Relaxed surfaces of Ni7Pd5 (C2/m)

Miller indices refer to the conventional cell with roughly a = 13.5 Å, b = 2.7 Å, c = 9.8 Å, beta = 118.2°. A slab's termination, or an adsorbate's site, needn't be the most stable one. Unless it was free, the lattice is the bulk crystal's, which may come from another functional.

A (001) slab (7 Ni and 5 Pd atoms, net moment 6.9 μB), relaxed in RPBE with the first 6 atoms held:
12
Lattice="2.6984 0 0 -1.3492 6.7982 0 0 0 20.8559" pbc="T T F"
Pd 1.349 0.597 5.894
Ni 1.349 5.101 5.924
Ni 0 2.921 5.977
Ni 1.349 2.185 7.979
Pd 0 4.471 8.036
Ni 1.349 6.757 8.093
Pd 0 1.59 10.114
Ni 0 6.037 10.141
Ni 1.349 3.88 10.217
Ni 1.349 6.737 12.157
Pd 0 4.561 12.384
Pd 1.349 2.144 12.487

A (001) slab (7 Ni and 5 Pd atoms, net moment 6.9 μB), relaxed in RPBE with the first 6 atoms held:
12
Lattice="2.6984 0 0 -1.3492 6.7982 0 0 0 20.8559" pbc="T T F"
Pd 1.349 2.112 5.851
Pd 0 4.518 5.991
Ni 1.349 6.703 6.153
Pd 0 1.53 8.214
Ni 1.349 3.843 8.174
Ni 0 6.033 8.176
Pd 0 4.479 10.285
Ni 1.349 6.771 10.291
Ni 1.349 2.17 10.369
Ni 0 2.94 12.362
Ni 1.349 5.115 12.405
Pd 1.349 0.616 12.482

A (001) slab with Cl added as an adsorbate (1 Cl, 21 Ni and 15 Pd atoms, net moment 20.5 μB), relaxed in RPBE with the first 18 atoms held:
37
Lattice="-4.0475 6.7982 0 -4.0475 -6.7982 0 0 0 20.8559" pbc="T T F"
Pd -6.746 2.112 5.851
Pd -4.048 2.112 5.851
Pd -1.349 2.112 5.851
Pd -4.048 -2.28 5.991
Pd -5.397 4.518 5.991
Pd -2.698 4.518 5.991
Ni -5.397 -0.095 6.153
Ni -2.698 -0.095 6.153
Ni -4.048 6.703 6.153
Pd -4.048 -5.268 8.214
Ni -5.397 -2.955 8.174
Ni -2.698 -2.955 8.174
Ni -6.746 -0.765 8.176
Ni -4.048 -0.765 8.176
Ni -1.349 -0.765 8.176
Pd -5.397 1.53 8.214
Pd -2.698 1.53 8.214
Ni -4.048 3.843 8.174
Pd -4.044 -2.322 10.289
Ni -5.399 -0.032 10.278
Ni -2.698 -0.041 10.308
Pd -5.4 4.476 10.288
Pd -2.698 4.463 10.262
Ni -4.046 6.766 10.278
Ni -6.746 2.185 10.37
Ni -4.076 2.178 10.386
Ni -1.32 2.178 10.386
Ni -2.698 2.944 12.349
Ni -4.116 -3.853 12.414
Ni -5.447 -1.648 12.371
Ni -2.698 -1.623 12.444
Ni -5.328 2.945 12.414
Ni -3.997 5.15 12.371
Pd -6.746 0.613 12.454
Pd -4.047 0.628 12.468
Pd -1.349 0.628 12.468
Cl -2.698 -3.167 14.152

A (001) slab with Cl added as an adsorbate (1 Cl, 21 Ni and 15 Pd atoms, net moment 20.6 μB), relaxed in RPBE with the first 18 atoms held:
37
Lattice="-4.0475 6.7982 0 -4.0475 -6.7982 0 0 0 20.8559" pbc="T T F"
Pd -6.746 2.112 5.851
Pd -4.048 2.112 5.851
Pd -1.349 2.112 5.851
Pd -4.048 -2.28 5.991
Pd -5.397 4.518 5.991
Pd -2.698 4.518 5.991
Ni -5.397 -0.095 6.153
Ni -2.698 -0.095 6.153
Ni -4.048 6.703 6.153
Pd -4.048 -5.268 8.214
Ni -5.397 -2.955 8.174
Ni -2.698 -2.955 8.174
Ni -6.746 -0.765 8.176
Ni -4.048 -0.765 8.176
Ni -1.349 -0.765 8.176
Pd -5.397 1.53 8.214
Pd -2.698 1.53 8.214
Ni -4.048 3.843 8.174
Pd -4.04 -2.309 10.298
Ni -5.397 -0.032 10.271
Ni -2.706 -0.038 10.276
Ni -1.349 2.172 10.342
Pd -5.397 4.485 10.298
Pd -2.706 4.489 10.298
Ni -4.04 6.76 10.276
Ni -6.726 2.177 10.374
Ni -4.067 2.177 10.374
Ni -4.1 -3.9 12.329
Ni -2.646 2.898 12.329
Ni -5.397 -1.697 12.407
Pd -1.349 0.614 12.442
Ni -5.397 2.902 12.404
Ni -2.762 -1.726 12.476
Pd -6.744 0.592 12.452
Pd -4.05 0.592 12.452
Ni -3.984 5.072 12.476
Cl -5.397 4.432 14.202

A (001) slab with Cl added as an adsorbate (1 Cl, 21 Ni and 15 Pd atoms, net moment 20.4 μB), relaxed in RPBE with the first 18 atoms held:
37
Lattice="-4.0475 6.7982 0 -4.0475 -6.7982 0 0 0 20.8559" pbc="T T F"
Pd -6.746 2.112 5.851
Pd -4.048 2.112 5.851
Pd -1.349 2.112 5.851
Pd -4.048 -2.28 5.991
Pd -5.397 4.518 5.991
Pd -2.698 4.518 5.991
Ni -5.397 -0.095 6.153
Ni -2.698 -0.095 6.153
Ni -4.048 6.703 6.153
Pd -4.048 -5.268 8.214
Ni -5.397 -2.955 8.174
Ni -2.698 -2.955 8.174
Ni -6.746 -0.765 8.176
Ni -4.048 -0.765 8.176
Ni -1.349 -0.765 8.176
Pd -5.397 1.53 8.214
Pd -2.698 1.53 8.214
Ni -4.048 3.843 8.174
Pd -4.055 -2.306 10.308
Ni -5.396 -0.037 10.273
Ni -2.698 -0.029 10.274
Pd -5.389 4.493 10.308
Pd -2.698 4.49 10.3
Ni -4.049 6.761 10.273
Ni -6.746 2.161 10.363
Ni -4.05 2.178 10.36
Ni -1.347 2.178 10.36
Ni -4.022 -3.89 12.343
Ni -5.423 2.908 12.343
Ni -2.698 2.873 12.328
Ni -2.698 -1.705 12.414
Ni -5.338 -1.754 12.481
Pd -6.746 0.638 12.466
Pd -4.041 0.598 12.456
Pd -1.356 0.598 12.456
Ni -4.106 5.044 12.481
Cl -6.746 -1.504 14.255

A (001) slab (14 Ni and 10 Pd atoms, net moment 15.4 μB), relaxed in r2SCAN with the first 12 atoms held:
24
Lattice="2.6506 0 0 -1.3253 6.6719 0 0 0 29.3277" pbc="T T F"
Ni 0 0.04 11.457
Pd 1.325 2.28 11.5
Ni 0 4.52 11.543
Ni 0 1.671 13.607
Ni 1.325 3.789 13.599
Pd 0 6.045 13.577
Pd 1.325 2.393 15.721
Ni 0 4.56 15.791
Pd 0 0.055 15.861
Ni 1.325 0.778 17.974
Pd 0 3.075 18.004
Ni 1.325 5.332 17.982
Pd 0 4.544 7.119
Pd 1.325 2.174 7.236
Ni 0 0.013 7.396
Ni 0 2.821 9.344
Ni 1.325 0.741 9.424
Pd 1.325 5.111 9.45
Pd 0 0.16 20.067
Ni 1.325 2.405 20.13
Ni 0 4.591 20.061
Ni 0 1.654 22.12
Pd 1.325 3.935 22.182
Ni 0 6.208 22.158

A (31-1) slab (35 Ni and 25 Pd atoms, net moment 38.5 μB), relaxed in r2SCAN:
60
Lattice="7.7668 0 0 -2.4925 8.5808 0 0 0 25.0124" pbc="T T F"
Pd 6.496 2.225 7.278
Ni 1.263 2.22 7.53
Ni 3.793 2.207 7.471
Pd 2.492 0.038 7.816
Pd 2.601 4.374 7.9
Pd 2.697 8.489 7.875
Ni 7.687 0.043 8.016
Ni -0.025 4.273 8.066
Ni 5.157 4.303 8.071
Pd -1.289 6.382 8.607
Ni 1.335 6.418 8.803
Ni 3.854 6.422 8.811
Ni 2.517 2.181 9.512
Pd 5.159 2.195 9.548
Ni -0.05 2.197 9.568
Pd 1.189 0.068 10.189
Pd 1.294 4.301 10.245
Ni 6.434 4.304 10.245
Ni 3.863 4.367 10.229
Pd 1.356 8.524 10.21
Ni 3.887 8.565 10.187
Ni 0.05 6.426 10.976
Ni 2.545 6.428 10.998
Pd 5.195 6.406 10.992
Ni 1.143 2.206 11.733
Pd 3.779 2.243 11.775
Ni 6.404 2.238 11.804
Ni 5.053 0.03 12.506
Pd 7.58 0.109 12.469
Pd -0.077 4.321 12.506
Ni 5.088 4.281 12.479
Ni 2.525 4.361 12.534
Pd 0.033 8.533 12.544
Ni 1.21 6.404 13.209
Pd 3.834 6.399 13.238
Ni -1.296 6.436 13.279
Ni -0.204 2.216 14.036
Pd 2.419 2.236 14.02
Ni 5.068 2.213 14.015
Ni 3.726 0.077 14.826
Pd 6.258 0.118 14.803
Ni 1.18 4.338 14.768
Ni 3.75 4.274 14.784
Pd 6.32 4.341 14.767
Pd -1.342 8.574 14.823
Ni -0.103 6.445 15.444
Pd 2.455 6.447 15.465
Ni 5.096 6.461 15.501
Ni 3.759 2.22 16.202
Ni 6.278 2.223 16.209
Pd 1.135 2.26 16.405
Ni 2.457 4.339 16.941
Ni -0.128 4.369 16.946
Ni 2.419 0.018 16.996
Pd 4.917 0.153 17.137
Pd 5.013 4.268 17.113
Pd 7.614 0.023 17.196
Ni -1.416 6.421 17.483
Ni 3.82 6.434 17.542
Pd 1.117 6.417 17.734

A (311) slab (42 Ni and 30 Pd atoms, net moment 46 μB), relaxed in r2SCAN:
72
Lattice="7.7668 0 0 2.5605 9.7413 0 0 0 24.9351" pbc="T T F"
Pd 2.513 9.243 7.164
Pd 7.526 2.27 7.267
Ni 5.077 9.285 7.303
Pd 2.526 2.047 7.381
Pd 6.341 7.067 7.398
Ni 7.533 9.292 7.366
Ni 8.891 7.138 7.549
Ni 5.004 1.993 7.556
Ni 3.702 7.048 7.562
Pd 2.449 4.844 7.708
Ni 7.523 4.913 7.877
Ni 4.984 4.95 7.914
Ni 1.202 0.627 9.158
Ni 3.674 0.605 9.211
Pd 6.385 0.614 9.193
Pd 1.142 3.176 9.421
Ni 3.665 3.23 9.397
Pd 6.224 3.302 9.35
Ni 2.382 8.099 9.469
Pd 5.006 8.098 9.51
Ni 7.592 8.173 9.474
Ni 3.669 5.886 9.778
Ni 6.222 5.879 9.764
Pd 8.871 5.885 9.796
Ni 2.352 1.664 11.122
Pd 4.979 1.66 11.17
Ni 7.644 1.706 11.181
Pd 4.873 4.359 11.394
Ni 2.328 4.28 11.46
Pd 7.572 4.252 11.517
Ni 8.779 9.131 11.486
Pd 3.623 9.192 11.467
Ni 6.23 9.235 11.474
Ni 4.823 6.923 11.752
Ni 2.335 7.001 11.778
Pd 7.472 6.983 11.766
Ni 0.986 2.7 13.157
Pd 3.616 2.718 13.169
Ni 6.266 2.778 13.183
Ni 2.31 0.57 13.449
Pd 3.516 5.449 13.418
Ni 4.858 0.466 13.461
Pd 7.465 0.509 13.468
Pd 6.216 5.342 13.541
Ni 8.76 5.421 13.476
Ni 3.444 7.995 13.754
Pd 6.109 8.041 13.765
Ni 8.736 8.037 13.814
Pd 2.218 3.816 15.139
Ni 4.866 3.822 15.171
Ni 7.419 3.815 15.157
Pd 6.083 1.603 15.425
Ni 3.496 1.528 15.462
Ni 0.94 1.602 15.466
Pd 2.179 6.525 15.514
Ni 7.423 6.471 15.538
Pd 4.864 6.399 15.585
Pd 4.703 9.088 15.742
Ni 7.414 9.096 15.724
Ni 9.886 9.074 15.778
Ni 6.104 4.751 17.021
Ni 3.565 4.788 17.058
Pd 8.639 4.857 17.227
Ni 2.198 2.563 17.386
Ni 7.386 2.653 17.373
Ni 6.084 7.708 17.379
Pd 4.747 2.634 17.538
Ni 3.555 0.409 17.57
Ni 6.011 0.417 17.632
Pd 8.562 7.654 17.554
Pd 3.562 7.432 17.668
Pd 0.809 0.458 17.771

A (31-3) slab (42 Ni and 30 Pd atoms, net moment 45.9 μB), relaxed in r2SCAN:
72
Lattice="7.7668 0 0 0.2213 9.6874 0 0 0 25.0816" pbc="T T F"
Pd 1.556 7.228 7.133
Ni 4.162 7.43 7.307
Pd 5.216 0.006 7.382
Pd 2.503 0.065 7.38
Pd 3.958 4.876 7.427
Ni 6.588 7.447 7.482
Ni 7.704 0.014 7.56
Ni 1.247 4.67 7.612
Pd 6.48 2.394 7.744
Ni 6.463 4.962 7.717
Ni 3.797 2.22 7.867
Ni 1.254 2.176 8.037
Pd 0.186 6.281 9.225
Ni 2.765 6.307 9.205
Ni 5.254 6.322 9.271
Ni 7.744 3.698 9.522
Pd 2.626 3.778 9.487
Ni 5.208 3.839 9.524
Pd 4.079 8.594 9.463
Pd 1.396 8.687 9.47
Ni 6.597 8.688 9.517
Ni 2.496 1.203 9.839
Pd 5.117 1.306 9.83
Ni 7.707 1.228 9.879
Pd 6.564 5.235 11.221
Ni 1.452 5.258 11.246
Ni 3.932 5.274 11.179
Pd 1.279 2.728 11.535
Ni 6.429 2.678 11.513
Pd 2.744 7.499 11.507
Ni 5.271 7.592 11.533
Pd 7.8 7.66 11.537
Ni 3.872 2.781 11.564
Ni 1.13 0.18 11.804
Pd 3.776 0.216 11.864
Ni 6.399 0.191 11.875
Ni 2.571 4.212 13.206
Pd 5.194 4.187 13.217
Ni 7.84 4.223 13.278
Ni 5.098 1.622 13.518
Pd 7.692 1.675 13.547
Pd 1.391 6.43 13.545
Ni 3.921 6.498 13.548
Ni 2.541 1.725 13.569
Pd 6.448 6.592 13.574
Ni 7.74 8.833 13.836
Ni 5.26 8.816 13.902
Pd 2.628 8.855 13.86
Ni 1.263 3.175 15.203
Ni 6.475 3.2 15.243
Pd 3.853 3.097 15.251
Ni 3.763 0.564 15.558
Pd 6.344 0.625 15.595
Ni 1.226 0.705 15.559
Ni 2.594 5.403 15.564
Pd 7.795 5.404 15.611
Pd 5.112 5.497 15.618
Ni 3.938 7.769 15.81
Pd 1.239 7.81 15.856
Ni 6.427 7.783 15.877
Ni 7.716 2.226 17.044
Ni 5.174 2.183 17.214
Pd 2.49 2.009 17.337
Ni 2.729 9.129 17.365
Ni 1.266 4.389 17.522
Ni 7.945 9.421 17.469
Ni 2.604 6.643 17.6
Pd 6.467 4.338 17.702
Pd 3.754 4.397 17.7
Pd 5.233 9.215 17.655
Ni 5.03 6.66 17.774
Pd 7.635 6.863 17.949

A (100) slab (14 Ni and 10 Pd atoms, net moment 15.5 μB), relaxed in r2SCAN:
24
Lattice="2.6506 0 0 0 9.7171 0 0 0 24.8717" pbc="T T F"
Pd 0 2.187 7.232
Pd 1.325 4.594 7.497
Ni 0 9.43 7.686
Ni 0 6.704 8.038
Ni 1.325 1.165 9.175
Ni 0 3.494 9.427
Pd 1.325 8.288 9.502
Ni 1.325 5.72 9.832
Ni 0 0.172 11.046
Pd 1.325 2.396 11.361
Ni 0 7.215 11.458
Pd 0 4.713 11.835
Pd 1.325 8.783 13.037
Ni 1.325 6.281 13.413
Pd 0 1.383 13.511
Ni 1.325 3.606 13.826
Ni 0 7.775 15.039
Ni 1.325 0.284 15.445
Pd 0 5.208 15.37
Ni 0 2.613 15.696
Ni 1.325 6.791 16.834
Ni 1.325 4.066 17.186
Pd 0 8.902 17.374
Pd 1.325 1.592 17.64

A (20-1) slab (14 Ni and 10 Pd atoms, net moment 15.4 μB), relaxed in r2SCAN with the first 8 atoms held:
24
Lattice="2.6506 0 0 1.3253 8.8367 0 0 0 26.2072" pbc="T T F"
Pd 2.651 2.044 11.382
Ni 2.651 4.619 12.412
Pd 1.325 6.81 12.5
Ni 1.325 0.165 12.589
Pd 1.325 2.739 13.619
Ni 1.325 5.132 14.467
Ni 2.651 7.303 14.685
Pd 2.651 0.685 14.826
Pd 2.651 1.309 7.127
Ni 2.651 3.631 8.09
Ni 1.325 5.718 8.268
Pd 2.651 7.979 8.294
Ni 1.325 1.619 9.231
Pd 1.325 4.131 10.24
Ni 2.651 6.376 10.297
Ni 1.325 8.504 10.506
Ni 2.651 3.163 15.824
Pd 2.651 5.614 16.607
Ni 1.325 7.879 16.769
Ni 1.325 1.291 16.955
Pd 1.325 3.723 18.08
Ni 1.325 6.229 18.699
Ni 2.651 1.734 18.867
Pd 2.651 8.385 18.948

A (40-1) slab (28 Ni and 20 Pd atoms, net moment 30.5 μB), relaxed in r2SCAN with the first 19 atoms held:
48
Lattice="2.6506 0 0 1.3253 17.335 0 0 0 27.3845" pbc="T T F"
Pd 2.651 14.411 11.402
Pd 2.651 3.627 11.534
Pd 1.325 10.178 11.665
Pd 2.651 7.821 12.018
Ni 1.325 5.627 12.435
Ni 2.651 12.182 12.625
Ni 2.651 1.336 12.731
Ni 2.651 16.393 13.185
Ni 1.325 14.114 13.639
Ni 1.325 3.268 13.745
Ni 2.651 9.824 13.935
Pd 1.325 7.629 14.352
Pd 2.651 5.272 14.705
Pd 1.325 11.823 14.836
Pd 1.325 1.039 14.968
Pd 1.325 16.017 15.32
Ni 2.651 13.823 15.737
Ni 2.651 3.043 15.928
Ni 1.325 9.532 16.033
Ni 2.651 4.164 7.431
Ni 1.325 10.749 7.536
Pd 2.651 8.587 7.64
Pd 1.325 6.235 8.119
Pd 2.651 12.794 8.261
Pd 2.651 1.876 8.423
Pd 2.651 16.844 8.572
Ni 1.325 14.76 9.214
Ni 1.325 3.953 9.363
Ni 2.651 10.428 9.469
Ni 1.325 8.202 9.827
Ni 2.651 5.921 10.352
Ni 1.325 12.395 10.456
Ni 1.325 1.619 10.659
Pd 1.325 16.778 10.981
Ni 2.651 7.264 16.544
Ni 1.325 4.982 16.89
Ni 2.651 11.441 17.032
Ni 2.651 0.683 17.227
Pd 2.651 15.83 17.651
Pd 1.325 13.472 17.905
Pd 1.325 2.62 18.221
Pd 2.651 9.259 18.305
Pd 1.325 6.875 18.706
Ni 2.651 4.705 18.831
Ni 1.325 11.34 19.222
Ni 1.325 0.256 19.323
Ni 1.325 15.483 19.836
Ni 2.651 13.34 20.042

A (30-2) slab (42 Ni and 30 Pd atoms, net moment 46.2 μB), relaxed in r2SCAN:
72
Lattice="2.6506 0 0 0 28.8414 0 0 0 25.017" pbc="T T F"
Ni 0 4.963 7.347
Pd 0 14.502 7.28
Ni 0 24.223 7.35
Pd 0 26.719 7.381
Pd 1.325 2.797 7.501
Pd 0 7.781 7.453
Ni 1.325 22.182 7.549
Ni 1.325 12.334 7.688
Ni 0 17.009 7.681
Pd 0 20.025 7.852
Ni 0 0.679 8.043
Ni 0 10.284 7.982
Ni 1.325 25.252 9.134
Pd 1.325 6.097 9.181
Ni 1.325 15.616 9.251
Pd 1.325 18.215 9.425
Pd 1.325 27.893 9.45
Ni 0 3.827 9.483
Ni 1.325 8.635 9.466
Ni 0 13.473 9.574
Pd 0 23.065 9.582
Ni 1.325 1.609 9.852
Ni 1.325 20.864 9.918
Pd 1.325 11.269 9.971
Ni 0 16.654 11.068
Ni 0 6.981 11.207
Pd 0 26.207 11.169
Ni 1.325 4.826 11.394
Ni 0 0.003 11.459
Pd 0 9.474 11.514
Pd 1.325 14.513 11.572
Pd 0 19.313 11.563
Ni 1.325 23.998 11.58
Pd 0 2.675 11.827
Ni 0 21.841 11.83
Ni 0 12.343 11.931
Ni 1.325 7.888 13.086
Pd 1.325 17.555 13.19
Ni 1.325 27.231 13.187
Pd 0 5.718 13.445
Ni 0 25.074 13.437
Pd 1.325 0.917 13.454
Pd 1.325 10.757 13.503
Ni 0 15.404 13.623
Ni 1.325 20.227 13.558
Ni 1.325 13.25 13.81
Pd 1.325 22.865 13.848
Ni 1.325 3.577 13.949
Pd 0 8.962 15.046
Ni 0 28.208 15.099
Ni 0 18.622 15.165
Ni 1.325 6.757 15.443
Pd 1.325 26.007 15.435
Ni 1.325 16.403 15.534
Pd 0 2.015 15.592
Ni 0 11.596 15.551
Pd 0 21.179 15.567
Ni 0 4.615 15.766
Pd 0 14.134 15.836
Ni 0 23.82 15.883
Ni 1.325 9.947 17.035
Ni 1.325 19.551 16.974
Pd 1.325 0.205 17.165
Ni 1.325 3.222 17.336
Ni 0 7.897 17.329
Pd 0 17.433 17.516
Ni 0 26.89 17.468
Pd 1.325 12.449 17.564
Pd 1.325 22.353 17.636
Pd 1.325 5.729 17.737
Ni 1.325 15.267 17.67
Ni 1.325 24.849 17.667

A (31-2) slab (35 Ni and 25 Pd atoms, net moment 38.8 μB), relaxed in r2SCAN with the first 24 atoms held:
60
Lattice="7.7668 0 0 -1.1356 8.863 0 0 0 24.444" pbc="T T F"
Ni 7.535 0.603 10.24
Pd 2.42 0.623 10.284
Ni 5.037 0.597 10.294
Pd 0.021 7.077 10.476
Ni 2.56 7.152 10.465
Pd 5.1 7.228 10.454
Ni 1.219 4.845 10.636
Pd 3.836 4.819 10.647
Ni 6.488 4.839 10.691
Ni 3.731 2.396 11.549
Pd 6.333 2.436 11.567
Ni 1.169 2.475 11.586
Ni 6.178 0.033 12.444
Ni 3.68 0.027 12.499
Pd 1.064 0.052 12.488
Pd 6.43 6.507 12.68
Ni 1.204 6.582 12.67
Pd 3.743 6.657 12.659
Ni -0.138 4.274 12.841
Pd 2.479 4.249 12.851
Ni 5.131 4.268 12.895
Ni 2.374 1.826 13.753
Ni -0.188 1.905 13.79
Pd 4.976 1.866 13.772
Pd 1.314 3.535 7.194
Ni 6.295 3.484 7.371
Ni 3.864 3.624 7.461
Pd 3.786 1.168 8.011
Ni 1.075 1.117 8.163
Ni 6.349 1.126 8.241
Pd 1.371 7.655 8.195
Pd 6.454 7.811 8.166
Ni 3.876 7.769 8.325
Pd 5.195 5.467 8.389
Ni 0.055 5.418 8.503
Ni 2.499 5.405 8.549
Pd -0.084 3.032 9.377
Ni 2.518 3.048 9.385
Ni 5.045 2.951 9.395
Ni 3.731 8.329 14.646
Ni 1.232 8.34 14.655
Pd 6.343 8.37 14.675
Ni -0.115 6.005 14.888
Pd 5.08 5.96 14.902
Pd 2.41 6.064 14.888
Pd 1.111 3.669 15.028
Ni 3.748 3.711 15.03
Ni 6.31 3.721 15.008
Ni 1.096 1.232 15.944
Ni 6.269 1.334 15.941
Pd 3.674 1.205 16.123
Ni 2.378 7.645 16.743
Ni -0.081 7.671 16.665
Pd 5.011 7.809 16.92
Ni 2.491 3.191 17.035
Ni 4.988 3.197 16.975
Ni 6.329 5.448 17.012
Pd -0.253 3.11 17.223
Pd 3.764 5.401 17.195
Pd 1.066 5.476 17.165

A (11-2) slab (35 Ni and 25 Pd atoms, net moment 38.2 μB), relaxed in r2SCAN with the first 23 atoms held:
60
Lattice="6.8023 0 0 -1.2966 9.6028 0 0 0 25.8522" pbc="T T F"
Ni 2.318 0.531 10.946
Pd 0.054 7.725 11.033
Pd 5.929 5.161 11.051
Ni 6.325 2.625 11.377
Ni -0.018 0.14 11.743
Ni 3.458 4.794 11.83
Ni 4.473 7.268 11.786
Ni 3.917 2.309 12.195
Pd 2.089 6.812 12.539
Pd 3.016 9.376 12.521
Ni 1.122 4.403 12.626
Pd 1.462 1.883 12.948
Ni 0.505 8.967 13.27
Pd 5.413 3.993 13.374
Pd -0.462 6.558 13.356
Ni 5.809 1.457 13.7
Ni 3.956 6.101 14.109
Ni 4.971 8.576 14.066
Ni 2.941 3.627 14.153
Ni 3.4 1.142 14.519
Pd 2.5 8.209 14.844
Ni 0.606 3.236 14.949
Pd 1.573 5.645 14.862
Ni 6.667 0.122 7.518
Ni 4.624 7.238 7.67
Pd 5.197 2.215 7.838
Pd 3.043 9.22 7.797
Ni 4.891 4.75 7.855
Ni 2.292 6.774 8.055
Pd 2.436 4.256 8.259
Pd 0.561 8.805 8.547
Pd -0.091 6.217 8.621
Ni 2.796 1.602 8.707
Ni -0.004 3.703 9.098
Ni 0.495 1.271 9.493
Ni 4.97 8.5 9.563
Ni 3.985 5.966 9.654
Ni 4.376 3.483 9.892
Pd 4.812 0.977 10.193
Pd 2.567 8.013 10.194
Ni 1.643 5.541 10.366
Pd 1.952 3.049 10.605
Pd 0.961 0.697 15.282
Ni 0.015 7.823 15.553
Pd 4.877 2.821 15.694
Pd 5.834 5.354 15.709
Ni 5.329 0.308 16.002
Ni 4.476 7.448 16.238
Ni 2.423 2.491 16.418
Ni 3.42 4.906 16.43
Ni 2.895 0.038 16.792
Ni 0.074 2.135 17.144
Pd 1.818 7.068 17.225
Pd 1.065 4.457 17.303
Pd -0.822 9.112 17.646
Ni -0.567 6.584 17.796
Pd 4.456 1.573 18.008
Ni 3.505 8.688 18.031
Pd 5.263 4.169 18.067
Ni 3.966 6.32 18.245

A (31-4) slab (42 Ni and 30 Pd atoms, net moment 46.2 μB), relaxed in r2SCAN with the first 24 atoms held:
72
Lattice="7.7668 0 0 1.5782 10.9319 0 0 0 24.2971" pbc="T T F"
Pd 2.734 6.626 10.714
Ni 5.274 6.699 10.735
Pd 7.814 6.773 10.755
Ni 1.347 8.908 11.462
Pd 3.999 8.908 11.51
Ni 6.616 8.88 11.509
Ni 5.088 0.499 11.596
Pd 7.69 0.528 11.629
Ni 2.526 0.557 11.662
Ni 2.576 3.108 11.748
Pd 5.193 3.08 11.747
Ni 7.845 3.08 11.795
Pd 1.377 5.216 12.502
Ni 3.917 5.289 12.522
Pd 6.457 5.362 12.543
Ni 7.757 7.497 13.249
Pd 2.642 7.497 13.297
Ni 5.259 7.469 13.296
Ni 5.309 10.02 13.383
Pd 7.911 10.049 13.416
Ni 2.747 10.078 13.449
Ni 1.219 1.697 13.535
Pd 3.836 1.669 13.535
Ni 6.488 1.67 13.583
Pd 5.445 9.586 7.107
Pd 2.671 9.692 7.144
Ni 7.903 9.736 7.452
Pd 5.049 0.992 7.843
Ni 2.457 0.68 7.972
Pd 2.649 3.331 7.97
Ni 7.635 0.709 8.141
Ni 7.693 3.196 8.146
Pd 7.923 5.773 8.127
Ni 5.153 3.448 8.28
Ni 2.783 5.887 8.353
Ni 5.281 5.9 8.455
Pd 4.07 8.035 8.809
Pd 1.379 8.084 8.847
Ni 6.584 8.077 8.943
Ni 2.696 10.238 9.693
Pd 5.37 10.326 9.697
Pd 1.286 1.936 9.816
Ni 6.393 1.874 9.835
Ni 7.944 10.269 9.757
Ni 3.847 1.982 9.886
Ni 1.443 4.467 9.986
Ni 3.901 4.482 10.025
Pd 6.613 4.459 10.016
Ni 2.587 3.836 14.32
Pd 7.78 3.793 14.325
Pd 5.117 3.906 14.368
Pd 1.25 6.098 15.04
Ni 3.969 6.107 15
Ni 6.445 6.087 15.057
Ni 3.982 8.637 15.154
Pd 6.544 8.636 15.181
Ni 1.421 8.715 15.186
Ni 7.67 0.33 15.281
Ni 5.123 0.365 15.332
Pd 2.45 0.319 15.392
Ni 1.266 2.524 16.068
Pd 6.479 2.369 16.233
Pd 3.776 2.478 16.255
Ni 2.642 4.691 16.554
Ni 5.077 4.657 16.705
Ni 2.71 7.172 16.744
Ni 7.907 9.94 16.846
Pd 7.671 4.769 16.912
Ni 7.914 7.391 16.881
Ni 5.43 9.896 16.938
Pd 5.225 7.214 17.047
Pd 2.703 9.658 17.114

A (10-1) slab (21 Ni and 15 Pd atoms, net moment 23 μB), relaxed in r2SCAN with the first 14 atoms held:
36
Lattice="2.6506 0 0 0 12.2792 0 0 0 28.2669" pbc="T T F"
Ni 1.325 4.773 11.802
Pd 1.325 10.912 11.802
Pd 1.325 2.164 12.348
Ni 0 9.004 12.883
Ni 0 0.205 13.398
Pd 0 6.274 13.367
Ni 0 3.793 13.909
Ni 1.325 10.525 14.358
Ni 1.325 1.833 14.869
Pd 1.325 8.044 14.9
Ni 1.325 5.314 15.384
Pd 0 12.154 15.919
Pd 0 3.406 16.465
Ni 0 9.545 16.465
Ni 0 12.057 7.466
Pd 0 9.544 7.729
Ni 1.325 4.332 8.375
Pd 1.325 1.615 8.507
Ni 1.325 7.618 8.755
Ni 1.325 11.271 9.286
Ni 0 5.792 9.718
Pd 0 3.242 10.227
Ni 0 9.326 10.204
Ni 0 0.588 10.663
Pd 1.325 7.385 11.287
Pd 0 6.918 16.944
Ni 1.325 1.498 17.64
Ni 1.325 4.981 18.064
Pd 1.325 11.087 18.092
Ni 1.325 8.511 18.479
Ni 0 3.065 19.03
Ni 0 6.59 19.47
Pd 0 0.604 19.656
Ni 0 9.927 19.929
Pd 1.325 4.679 20.541
Pd 1.325 8.095 21.079
